Relaxed structures: P63/mmc InGaO3(10-12) on Fm-3m SnTe(110)

2 cells of InGaO3(10-12) on 3 of SnTe(110), with [1-210] along [001]; the film is strained by +0.8% and −4.6% in the plane and +2.0% along its normal. The learned potential PET-MAD placed the film on the substrate, for up to three pairs of terminations. DFT then relaxed up to 6 Å on each side of the interface, with the rest of the substrate held and the rest of the film rigid, and the same atoms of each slab alone.

The strained slab of P63/mmc InGaO3(10-12) alone (28 Ga, 28 In and 84 O atoms), relaxed in r2SCAN+rVV10:
140
Lattice="0 6.3372 0 -13.4432 0 0 0 0 32" pbc="T T F"
O -1.847 5.189 6.711
O -11.532 5.193 6.921
O -11.651 2.025 6.96
O -2.789 2.021 7.05
O -6.8 0.44 7.592
O -6.8 3.606 7.592
Ga -11.344 0.437 7.697
Ga -11.345 3.612 7.697
In -1.851 0.448 7.888
In -1.852 3.595 7.888
In -8.074 2.023 8.247
In -8.077 5.192 8.245
O -9.539 0.447 8.422
O -9.539 3.601 8.422
Ga -5.333 0.447 8.726
Ga -5.333 3.598 8.726
O -12.349 0.432 9.342
O -12.349 3.615 9.343
O -3.624 3.648 9.35
O -3.624 0.395 9.35
O -1.198 2.023 9.401
O -1.23 5.192 9.476
O -5.894 2.023 9.568
O -5.916 5.191 9.554
Ga -12.883 2.023 10.201
Ga -12.907 5.192 10.211
O -8.329 2.023 10.41
O -8.337 5.192 10.409
In -9.758 0.439 10.731
In -2.911 2.021 10.692
In -9.758 3.609 10.731
In -2.91 5.189 10.745
O -11.116 2.024 11.163
O -11.122 5.193 11.168
Ga -6.574 2.021 11.318
Ga -6.574 5.19 11.31
O -4.76 2.019 11.997
O -0.243 2.02 11.979
O -4.764 5.187 12.009
O -0.241 5.189 12.004
O -2.467 0.454 12.103
O -2.467 3.588 12.103
O -6.984 0.435 12.181
O -6.984 3.607 12.181
Ga -0.676 0.437 12.925
Ga -0.676 3.606 12.925
O -9.581 0.448 12.952
O -9.581 3.617 12.952
In -4.251 0.435 13.384
In -10.97 2.02 13.385
In -4.251 3.603 13.384
In -10.97 5.188 13.385
O -12.362 0.424 13.818
Ga -7.827 0.434 13.843
O -12.362 3.593 13.818
Ga -7.827 3.603 13.843
O -1.489 0.437 14.649
O -1.489 3.605 14.649
O -6.038 0.424 14.659
O -6.038 3.592 14.659
O -8.264 2.019 14.766
O -3.717 2.032 14.757
O -8.264 5.188 14.766
O -3.717 5.201 14.757
O -10.833 2.033 15.599
Ga -1.927 2.022 15.572
O -10.833 5.201 15.599
Ga -1.927 5.19 15.572
In -12.222 0.435 16.032
In -5.503 2.019 16.031
In -12.222 3.604 16.032
In -5.503 5.188 16.031
Ga -9.079 2.019 16.49
O -0.171 2.009 16.465
Ga -9.079 5.187 16.49
O -0.171 5.177 16.465
O -7.29 2.008 17.306
O -2.74 2.021 17.296
O -7.29 5.177 17.306
O -2.74 5.19 17.296
O -9.516 0.435 17.413
O -4.968 0.448 17.404
O -9.516 3.604 17.413
O -4.968 3.616 17.404
O -12.085 0.448 18.245
Ga -3.179 0.437 18.218
O -12.085 3.617 18.245
Ga -3.179 3.606 18.218
In -6.754 0.435 18.678
In -0.03 2.02 18.678
In -6.754 3.603 18.678
In -0.03 5.188 18.678
Ga -10.33 0.434 19.136
O -1.422 0.424 19.111
Ga -10.33 3.603 19.136
O -1.422 3.593 19.111
O -4.019 0.436 19.883
O -4.019 3.605 19.883
O -8.534 0.435 19.979
O -8.534 3.604 19.979
O -10.766 2.02 20.068
O -6.249 2.021 20.069
O -10.766 5.189 20.068
O -6.249 5.19 20.069
Ga -4.436 2.02 20.743
Ga -4.436 5.189 20.743
O -13.343 2.016 20.897
O -13.343 5.185 20.897
In -1.257 0.432 21.324
In -1.257 3.601 21.324
In -8.093 2.02 21.358
In -8.093 5.188 21.358
O -2.675 2.017 21.649
O -2.675 5.186 21.649
Ga -11.567 2.017 21.834
Ga -11.567 5.186 21.834
O -5.093 2.02 22.508
O -5.093 5.189 22.508
O -9.8 2.018 22.624
O -9.8 5.186 22.624
O -12.096 0.433 22.71
O -12.096 3.601 22.71
O -7.396 0.437 22.771
O -7.396 3.605 22.771
Ga -5.667 0.435 23.334
Ga -5.667 3.604 23.334
O -1.473 0.433 23.642
O -1.473 3.602 23.642
In -2.931 2.02 23.807
In -2.931 5.188 23.807
In -9.272 0.442 24.167
In -9.272 3.61 24.167
Ga -13.097 0.434 24.356
Ga -13.097 3.603 24.356
O -4.207 0.436 24.484
O -4.207 3.604 24.484
O -12.838 2.019 25.113
O -12.838 5.187 25.113
O -8.831 2.027 25.283
O -8.831 5.196 25.283
